Relaxed point defects in CdMg7Cu8P8 (P-4m2)

Each is one defect in a periodic cell, named by the atoms that it adds and removes. Nearby atoms may have rearranged, and its site needn't be the most stable one. Unless it was free, the lattice is the bulk crystal's, which may come from another functional.

Cd in place of one P atom (Cd3Cu16Mg14P15, charge +3), loosely relaxed in r2SCAN:
48
Lattice="0 8.3478 -5.6476 8.3478 0 -5.6476 -8.3478 0 -5.6476" pbc="T T T"
Cu -4.171 8.347 -14.05
Cu -0.549 8.337 -13.922
P 0.013 6.231 -12.998
Mg -0.018 4.183 -11.406
Mg -2.072 6.267 -11.356
Mg 2.065 2.149 -11.325
Mg 2.066 6.317 -11.322
Cd 0.062 8.343 -11.298
Mg 4.129 8.345 -11.3
Cd 0.063 0.006 -11.212
P 2.098 4.248 -9.883
P -2.078 4.175 -9.841
P 6.266 4.172 -9.84
P 2.142 8.341 -9.696
Cd 2.078 0.016 -9.061
Cu 0.002 4.289 -8.648
Cu -2.2 2.104 -8.541
Cu -4.127 4.09 -8.527
Cu 4.207 4.248 -8.532
Cu -2.03 6.255 -8.526
Cu 2.076 6.261 -8.49
Cu 6.163 6.251 -8.529
Cu 2.094 2.671 -8.262
Cu -6.246 5.712 -8.283
Cu -3.701 8.34 -8.253
P 0.011 2.105 -7.334
P 4.145 2.064 -7.262
P -4.199 6.276 -7.269
P 0.016 6.254 -7.21
P -4.204 2.068 -7.149
P 4.144 6.28 -7.143
Mg -0.016 4.163 -5.761
Mg 2.066 2.024 -5.664
Mg -2.07 2.081 -5.712
Mg 6.282 2.071 -5.708
Mg -4.149 4.181 -5.707
Mg 4.196 4.165 -5.707
Mg 2.064 6.202 -5.669
Mg -2.061 6.277 -5.703
Mg -4.13 0.001 -5.628
P -2.062 0 -4.16
P 6.147 -0.001 -4.168
P 2.098 4.097 -4.225
Cu 0 4.051 -3
Cu -2.011 2.102 -2.89
Cu 0.019 0.002 -2.806
Cu 2.072 2.087 -2.848
P 0.017 2.097 -1.566

Cd in place of one P atom (Cd3Cu16Mg14P15, charge -1, atomic moments summing to 0.9 μB), loosely relaxed in r2SCAN:
48
Lattice="0 8.3478 -5.6476 8.3478 0 -5.6476 -8.3478 0 -5.6476" pbc="T T T"
Cu -0.489 8.342 -14.001
P 0.016 6.223 -12.949
Mg -0.006 4.185 -11.395
Mg 2.088 6.307 -11.36
Mg 2.037 2.041 -11.253
Mg -2.059 6.284 -11.339
Cd 0.097 0.004 -11.171
Mg -6.305 6.306 -11.246
Mg -4.195 8.347 -11.145
P 2.092 4.272 -9.868
P -2.075 4.171 -9.845
P 6.267 4.162 -9.847
P -2.015 8.338 -9.77
P 2.151 8.344 -9.779
P 6.064 8.339 -9.792
Cd 2.068 0.009 -9.269
Cu -0.006 4.239 -8.605
Cu -2.185 2.102 -8.506
Cu -4.108 4.111 -8.487
Cu 4.218 4.237 -8.49
Cu -2.072 6.229 -8.509
Cu 6.213 6.213 -8.495
Cu 2.091 6.315 -8.485
Cu -4.227 0.005 -8.357
Cu 2.15 2.52 -8.371
Cu -6.188 5.842 -8.378
Cu -3.888 8.347 -8.364
P 0.005 2.132 -7.292
P 4.209 2.124 -7.174
P -4.135 6.23 -7.175
P -0.004 6.21 -7.239
P -4.193 2.076 -7.132
P 4.162 6.278 -7.135
Cd 0.05 0.004 -5.674
Mg 4.147 0 -5.694
Mg 2.083 2.043 -5.708
Mg -2.061 2.058 -5.694
Mg 6.3 2.061 -5.681
Mg -4.157 4.169 -5.675
Mg -0.005 4.162 -5.744
Mg 4.192 4.182 -5.671
Mg -2.053 6.281 -5.677
P 2.092 4.072 -4.212
Cu -2.069 2.089 -2.864
Cu -0.026 4.133 -2.95
Cu 0.083 0.005 -2.778
Cu 2.091 2.024 -2.84
P -0.003 2.149 -1.597

Cd in place of one P atom (Cd3Cu16Mg14P15, charge -3), loosely relaxed in r2SCAN:
48
Lattice="0 8.3478 -5.6476 8.3478 0 -5.6476 -8.3478 0 -5.6476" pbc="T T T"
P -2.172 8.328 -15.357
Cu -2.035 6.235 -14.132
Cu -0.029 8.339 -14.139
Cu 4.189 8.268 -14.022
P -0.008 6.208 -12.865
Mg 0.025 4.17 -11.27
Mg -2.057 6.307 -11.281
Mg 2.033 2.099 -11.186
Mg 2.029 6.237 -11.185
Mg 4.175 8.329 -11.249
Mg 4.084 4.165 -11.148
P -2.298 4.167 -9.845
P -6.203 8.158 -9.76
P -2.164 8.345 -9.706
Cd 2 4.174 -9.407
Cu 2.248 1.747 -8.481
Cu -2.11 2.058 -8.464
Cu -6.269 2.206 -8.462
Cu -4.331 4.169 -8.465
Cu -0.457 4.181 -8.539
Cu 4.436 4.172 -8.47
Cu -6.271 6.124 -8.46
Cu -2.156 6.273 -8.463
Cu 2.232 6.588 -8.478
Cu -4.178 0.068 -8.374
P 0.097 2.175 -7.366
P 0.075 6.191 -7.346
P 4.251 2.038 -7.14
P -4.188 2.112 -7.113
P -4.199 6.226 -7.106
P 4.244 6.303 -7.144
Mg 0.039 4.173 -5.792
Mg 4.141 4.171 -5.763
Cd -0.015 0.059 -5.688
Mg -2.024 2.045 -5.692
Mg 2.085 2.083 -5.744
Mg -2.036 6.285 -5.688
Mg 2.086 6.253 -5.742
Cd -0.016 8.286 -5.676
Mg -4.168 0.009 -5.597
Mg 6.291 2.03 -5.631
P 2.079 4.166 -4.266
P -1.968 4.162 -4.226
P 2.144 0.171 -4.114
Cu 0.05 4.172 -2.922
Cu -0.011 0.026 -2.845
Cu -2.038 2.085 -2.835
P -0.005 2.139 -1.564

Cd in place of one P atom (Cd3Cu16Mg14P15, charge +2, atomic moments summing to 0.5 μB), loosely relaxed in r2SCAN:
48
Lattice="0 8.3478 -5.6476 8.3478 0 -5.6476 -8.3478 0 -5.6476" pbc="T T T"
Cu -0.588 8.335 -13.903
P 0.024 6.24 -12.993
Mg -0.015 4.185 -11.415
Mg 2.031 2.116 -11.335
Mg -2.066 6.287 -11.35
Mg 2.084 6.312 -11.321
Cd 0.071 8.344 -11.278
P 2.093 4.232 -9.887
P -2.078 4.174 -9.849
P 6.268 4.17 -9.848
P -2.043 8.346 -9.783
P 6.15 8.347 -9.844
P 2.171 8.343 -9.708
Cd 2.051 0.014 -9.104
Cu -0.006 4.264 -8.643
Cu -2.201 2.101 -8.537
Cu -4.123 4.089 -8.518
Cu 4.211 4.254 -8.523
Cu -2.06 6.252 -8.528
Cu 2.084 6.259 -8.497
Cu 6.159 6.252 -8.527
Cu -4.138 0 -8.387
Cu 0.048 8.346 -8.45
Cu 2.12 2.655 -8.262
Cu -6.221 5.724 -8.279
Cu -3.808 8.343 -8.312
P 0.022 2.097 -7.332
P 4.171 2.095 -7.222
P -0.006 6.226 -7.247
P -4.175 6.252 -7.226
P -4.205 2.058 -7.133
P 4.142 6.293 -7.126
Mg -0.013 4.162 -5.769
Mg 4.147 -0.001 -5.673
Mg 2.085 2.032 -5.665
Mg -2.066 2.06 -5.704
Mg 6.288 2.076 -5.714
Mg -4.149 4.173 -5.698
Mg 4.197 4.175 -5.697
Mg 2.027 6.235 -5.683
Mg -2.057 6.272 -5.709
Cd -8.245 0.003 -5.581
Mg -4.148 0.002 -5.561
P 2.093 4.114 -4.231
Cu -0.006 4.071 -2.995
Cu -2.041 2.099 -2.889
Cu 2.083 2.091 -2.854
P -0.002 2.122 -1.599

Cd in place of one P atom (Cd3Cu16Mg14P15, charge -2, atomic moments summing to 0.4 μB), relaxed in r2SCAN:
48
Lattice="0 8.3478 -5.6476 8.3478 0 -5.6476 -8.3478 0 -5.6476" pbc="T T T"
Cd 0.132 8.338 -16.803
Cd 2.122 8.307 -14.948
Cu -4.268 8.337 -14.007
P 0.057 6.264 -12.988
Mg 0.019 4.202 -11.402
Mg -2.041 6.277 -11.353
Mg 2.085 6.318 -11.368
Mg 2.041 2.032 -11.187
Mg -6.276 6.278 -11.231
Mg -4.211 8.301 -11.145
P -2.066 4.171 -9.853
P 2.091 4.309 -9.85
P 6.246 4.176 -9.828
P -2.009 8.331 -9.778
P 6.054 8.337 -9.758
Cu 0.001 4.269 -8.607
Cu -2.214 2.11 -8.489
Cu 1.964 2.391 -8.494
Cu -4.099 4.093 -8.483
Cu 4.183 4.185 -8.482
Cu -2.061 6.221 -8.51
Cu 6.259 6.207 -8.484
Cu 2.109 6.339 -8.486
Cu -0.398 0.161 -8.42
Cu -6.142 5.816 -8.416
Cu -3.841 8.323 -8.336
P 4.211 2.115 -7.174
P -0.076 2.216 -7.228
P -4.122 6.23 -7.162
P -0.002 6.215 -7.238
P 4.189 6.249 -7.155
P -4.214 2.067 -7.113
Mg 2.068 2.045 -5.768
Cd 0.032 0.024 -5.719
Mg 4.149 0.022 -5.682
Mg -2.091 2.076 -5.658
Mg 6.312 2.051 -5.667
Mg -4.175 4.181 -5.666
Mg -0.021 4.188 -5.699
Mg 4.204 4.159 -5.672
Mg -2.052 6.297 -5.666
P 2.133 0.006 -4.166
P 2.099 4.014 -4.218
Cu -0.033 4.15 -2.929
Cu 0.08 0.019 -2.783
Cu 2.082 2.001 -2.833
Cu -2.066 2.088 -2.843
P 0 2.159 -1.587

Cd in place of one Cu atom (Cd3Cu15Mg14P16, charge +1), loosely relaxed in r2SCAN:
48
Lattice="0 8.3478 -5.6476 8.3478 0 -5.6476 -8.3478 0 -5.6476" pbc="T T T"
P -0.003 6.133 -12.802
Mg 0.001 4.124 -11.275
Mg -2.084 6.256 -11.28
Mg 2.082 6.257 -11.279
P -6.248 4.169 -9.8
P -2.096 4.16 -9.797
P 2.101 4.163 -9.799
P 6.253 4.17 -9.8
P -6.131 8.34 -9.791
P 6.134 8.339 -9.796
P -2.143 8.337 -9.725
P 2.151 8.336 -9.725
Cu 0.006 4.212 -8.562
Cd 0.005 0.01 -8.479
Cu -2.167 2.13 -8.484
Cu 2.149 2.142 -8.476
Cu -4.17 4.188 -8.477
Cu 4.175 4.188 -8.478
Cu -6.214 6.172 -8.468
Cu -2.099 6.235 -8.477
Cu 2.09 6.232 -8.475
Cu 6.204 6.189 -8.476
Cu -4.194 0.029 -8.392
Cu 4.209 0.028 -8.392
P -4.174 2.105 -7.154
P 4.17 2.106 -7.155
P -0.002 2.215 -7.167
P -0.002 6.208 -7.228
P -4.181 6.259 -7.16
P 4.177 6.259 -7.16
Mg -4.127 0 -5.673
Mg 4.125 0.002 -5.676
Mg -6.264 2.075 -5.67
Mg 6.262 2.077 -5.674
Mg -4.173 4.177 -5.654
Mg 4.174 4.177 -5.654
Mg -2.089 6.265 -5.675
Mg 2.089 6.268 -5.671
Mg -2.076 2.082 -5.638
Mg 2.076 2.082 -5.636
Mg 0.002 4.218 -5.636
Cd 0.003 0.003 -5.541
Cu 0.002 4.165 -2.917
Cu 0.008 0.022 -2.829
Cu -2.097 2.081 -2.832
Cu 2.091 2.074 -2.83
P -0.002 2.156 -1.583
Cd 0.003 0.006 -0.117

Cu in place of one Mg atom (Cd4Cu33Mg27P32, charge -1), relaxed in r2SCAN:
96
Lattice="-8.3478 -8.3478 0 8.3478 -8.3478 0 0 -8.3478 11.2952" pbc="T T T"
Mg -1.992 -14.543 0.021
Mg 1.985 -14.539 0.022
Mg -4.17 -12.527 0.014
Mg 4.174 -12.527 0.014
Mg -1.994 -10.515 0.021
Mg 1.986 -10.519 0.019
Mg -6.28 -10.418 0.01
Mg 6.276 -10.418 0.01
Mg -4.177 -8.353 0.024
Mg 4.172 -8.354 0.023
Mg -2.072 -6.291 0.009
Mg 2.069 -6.291 0.009
P -2.118 -12.531 1.523
P 2.137 -12.531 1.524
P -2.133 -8.37 1.547
P 6.213 -8.342 1.548
P -2.076 -4.181 1.5
P 2.087 -4.182 1.493
P 2.142 -8.369 1.556
P -6.204 -8.341 1.558
Cu 0.015 -12.456 2.465
Cu 0.016 -4.17 2.714
Cu 0.011 -16.703 2.787
Cu -2.126 -14.599 2.818
Cu 2.102 -14.591 2.821
Cu -4.193 -12.521 2.829
Cu 4.214 -12.526 2.831
Cu -2.123 -10.462 2.819
Cu 2.102 -10.469 2.817
Cu -6.281 -10.44 2.834
Cu 6.251 -10.429 2.838
Cu 0.012 -8.341 2.792
Cu -2.096 -6.289 2.834
Cu 2.066 -6.279 2.833
Cu -4.16 -8.357 2.9
Cu 4.185 -8.355 2.899
P -0.008 -18.844 4.102
P -0.007 -14.557 4.051
P -0.005 -10.49 4.06
P -0.009 -6.208 4.1
P -4.194 -14.614 4.163
P 4.184 -14.619 4.166
P -4.192 -10.441 4.165
P 4.182 -10.436 4.166
Cd 0.004 -16.68 5.626
Mg -2.065 -14.63 5.64
Mg 2.064 -14.633 5.642
Mg -4.179 -12.528 5.646
Mg 0.002 -12.529 5.553
Mg 4.182 -12.528 5.643
Mg -2.066 -10.428 5.643
Mg 2.066 -10.425 5.643
Cd 0.004 -8.366 5.631
Mg -0.001 -4.18 5.633
Mg -2.07 -18.769 5.677
Mg 2.065 -18.77 5.675
Mg -4.175 -16.699 5.674
Mg 4.174 -16.704 5.675
Mg -2.069 -6.288 5.676
Mg 2.065 -6.287 5.675
P -2.079 -12.529 7.126
P 2.093 -12.53 7.119
P -2.14 -16.69 7.21
P 2.152 -16.692 7.221
P -6.248 -12.531 7.152
P 6.261 -12.53 7.157
P -2.138 -8.371 7.21
P 2.152 -8.37 7.219
Cu 0.019 -12.526 8.337
Cu 0.021 -20.868 8.41
Cu 0.011 -16.706 8.433
Cu 0.014 -8.347 8.441
Cu -2.077 -18.767 8.507
Cu 2.045 -18.785 8.504
Cu 6.275 -14.655 8.508
Cu -6.302 -14.642 8.508
Cu -2.126 -14.605 8.485
Cu 2.101 -14.592 8.485
Cu -4.161 -12.527 8.476
Cu 4.185 -12.527 8.476
Cu -2.126 -10.459 8.488
Cu 2.102 -10.473 8.482
Cu -4.157 -16.703 8.571
Cu 4.189 -16.705 8.569
P -0.009 -22.873 9.736
P -0.011 -18.878 9.736
P -0.007 -14.562 9.724
P -0.007 -10.497 9.726
P -4.163 -18.797 9.817
P 4.149 -18.797 9.817
P -4.198 -14.606 9.817
P 4.186 -14.606 9.816
Cu -0.007 -20.873 11.138
Mg -0.001 -12.529 11.247
Cd 0.004 -16.725 11.257
Cd 0.004 -8.332 11.259

Cu in place of one Cd atom (Cd3Cu33Mg28P32, charge -1), relaxed in r2SCAN:
96
Lattice="-8.3478 -8.3478 0 8.3478 -8.3478 0 0 -8.3478 11.2952" pbc="T T T"
Mg -2.007 -14.672 0.004
Mg 1.998 -14.676 0.003
Mg -2.073 -10.4 0.006
Mg 2.067 -10.4 0.006
Mg -6.345 -10.342 0.008
Mg 6.337 -10.347 0.008
Mg -4.198 -8.332 0.045
Cd 0.001 -8.328 0
Mg 4.193 -8.332 0.044
Mg -2.07 -6.264 0.005
Mg 2.064 -6.265 0.007
P -2.08 -12.52 1.475
P 2.089 -12.522 1.467
P -6.283 -8.335 1.516
P 6.293 -8.336 1.506
P -2.079 -4.149 1.476
P 2.09 -4.146 1.469
P -2.151 -8.333 1.573
P 2.158 -8.333 1.581
Cu 0.007 -16.632 2.65
Cu 0.017 -12.48 2.687
Cu 0.019 -4.166 2.691
Cu -2.106 -14.626 2.812
Cu 2.073 -14.614 2.814
Cu -4.161 -12.499 2.797
Cu 4.18 -12.499 2.796
Cu -6.28 -10.409 2.82
Cu -2.109 -10.436 2.83
Cu 2.074 -10.45 2.827
Cu 6.243 -10.4 2.819
Cu 0.009 -8.323 2.84
Cu -2.108 -6.235 2.832
Cu 2.078 -6.223 2.834
Cu -4.266 -8.323 2.877
Cu 4.292 -8.325 2.871
P -0.011 -18.823 4.073
P -4.179 -14.585 4.143
P 4.165 -14.582 4.144
P -0.009 -14.524 4.075
P -0.011 -10.463 4.094
P -4.184 -10.422 4.142
P 4.165 -10.42 4.14
P -0.009 -6.194 4.097
Mg -2.071 -18.753 5.644
Mg 2.062 -18.752 5.647
Cd 0.004 -16.677 5.589
Mg -2.069 -14.602 5.646
Mg 2.062 -14.603 5.649
Mg -4.174 -12.502 5.633
Mg -0.003 -12.5 5.607
Mg 4.172 -12.5 5.633
Mg -0.003 -4.157 5.61
Mg -4.173 -16.679 5.65
Mg 4.169 -16.678 5.651
Mg -2.079 -10.396 5.659
Mg 2.07 -10.395 5.659
Cd 0.003 -8.328 5.698
Mg -2.079 -6.262 5.66
Mg 2.073 -6.264 5.661
P -6.251 -12.505 7.138
P -2.089 -12.503 7.143
P 2.095 -12.502 7.138
P 6.256 -12.502 7.143
P -2.132 -16.678 7.185
P 2.147 -16.678 7.196
P -2.149 -8.329 7.208
P 2.161 -8.331 7.217
Cu 0.014 -20.956 8.378
Cu 0.015 -16.665 8.438
Cu 0.015 -12.359 8.368
Cu -2.119 -18.762 8.483
Cu 2.091 -18.773 8.484
Cu -6.285 -14.584 8.499
Cu -2.121 -14.591 8.482
Cu 2.093 -14.578 8.485
Cu 6.261 -14.588 8.502
Cu -4.165 -12.503 8.471
Cu 4.182 -12.502 8.472
Cu -2.081 -10.409 8.5
Cu 2.059 -10.417 8.499
Cu -4.136 -16.681 8.568
Cu 4.175 -16.683 8.569
Cu 0.01 -8.319 8.622
P -0.009 -18.818 9.712
P -0.009 -14.528 9.709
P -0.007 -22.961 9.771
P -4.192 -18.764 9.811
P 4.18 -18.766 9.811
P -4.191 -14.596 9.811
P 4.178 -14.597 9.811
P -0.006 -10.381 9.779
Mg -0.002 -20.869 11.216
Mg -0.001 -12.486 11.213
Mg -4.173 -20.854 11.281
Mg 4.174 -20.855 11.281
Cu 8.343 -16.685 11.287

One Cu vacancy (Cd4Cu31Mg28P32, charge -1), relaxed in r2SCAN:
95
Lattice="-8.3478 -8.3478 0 8.3478 -8.3478 0 0 -8.3478 11.2952" pbc="T T T"
Mg -6.256 -10.379 0.021
Mg -2.057 -10.433 0.004
Mg 2.057 -10.432 0.002
Mg 6.254 -10.383 0.018
Mg 4.133 -8.35 0
Mg -4.139 -8.35 0.006
Mg -6.258 -6.323 0.022
Mg -2.06 -6.268 0.001
Mg 2.056 -6.267 0.002
Mg 6.254 -6.32 0.022
Cd 0.004 -16.7 0.377
P -2.089 -12.528 1.482
P 2.108 -12.527 1.473
P -2.104 -8.35 1.541
P -2.091 -4.174 1.479
P 2.108 -4.175 1.474
P -6.094 -8.351 1.598
P 6.099 -8.354 1.577
P 2.117 -8.348 1.552
Cu 0.025 -12.404 2.668
Cu 0.021 -4.278 2.668
Cu -2.126 -14.622 2.842
Cu 2.077 -14.593 2.839
Cu -4.156 -12.52 2.81
Cu 4.192 -12.52 2.81
Cu -6.279 -10.462 2.831
Cu -2.112 -10.439 2.841
Cu 2.079 -10.449 2.835
Cu 6.223 -10.44 2.836
Cu 0.016 -8.338 2.822
Cu -2.11 -6.261 2.842
Cu 2.079 -6.247 2.842
Cu 4.09 -8.347 2.948
Cu -4.051 -8.349 2.953
P -0.015 -18.936 4.059
P -0.013 -14.455 4.055
P -0.01 -10.449 4.103
P -0.009 -6.239 4.102
P -4.18 -14.597 4.171
P 4.166 -14.598 4.166
P -4.184 -10.446 4.166
P 4.166 -10.445 4.169
Cd 0.004 -16.694 5.278
Mg -2.033 -18.792 5.644
Mg 2.025 -18.786 5.641
Mg -2.029 -14.601 5.647
Mg 2.024 -14.605 5.643
Mg -0.002 -12.483 5.62
Mg -0.002 -4.211 5.622
Mg -4.14 -16.696 5.681
Mg 4.141 -16.696 5.679
Mg -4.171 -12.52 5.655
Mg 4.173 -12.522 5.653
Mg -2.086 -10.407 5.666
Mg 2.08 -10.404 5.666
Cd 0.007 -8.346 5.71
Mg -2.085 -6.29 5.665
Mg 2.081 -6.291 5.667
P -2.067 -16.7 7.144
P -6.255 -12.537 7.149
P 2.094 -12.506 7.149
P 2.091 -16.698 7.154
P -2.084 -12.508 7.159
P 6.262 -12.538 7.157
P -2.158 -8.348 7.218
P 2.176 -8.348 7.231
Cu 0.018 -16.691 8.32
Cu 0.017 -20.98 8.387
Cu 0.024 -12.411 8.385
Cu -2.089 -18.779 8.465
Cu 2.058 -18.791 8.46
Cu -4.041 -16.698 8.524
Cu 4.092 -16.692 8.524
Cu -6.294 -14.615 8.509
Cu -2.092 -14.637 8.463
Cu 2.056 -14.613 8.461
Cu 6.247 -14.63 8.511
Cu -4.163 -12.527 8.457
Cu 4.181 -12.521 8.459
Cu -2.092 -10.407 8.509
Cu 2.066 -10.421 8.509
Cu 0.019 -8.353 8.607
P -0.007 -18.855 9.721
P -0.01 -14.538 9.719
P -0.01 -22.97 9.795
P -4.163 -18.786 9.788
P 4.152 -18.786 9.786
P -4.167 -14.61 9.785
P 4.151 -14.608 9.787
P -0.005 -10.425 9.795
Mg 0.001 -20.904 11.239
Cd 0.006 -16.697 11.236
Mg 0.001 -12.492 11.239
Mg -4.171 -12.525 11.266
Mg 4.179 -12.523 11.269
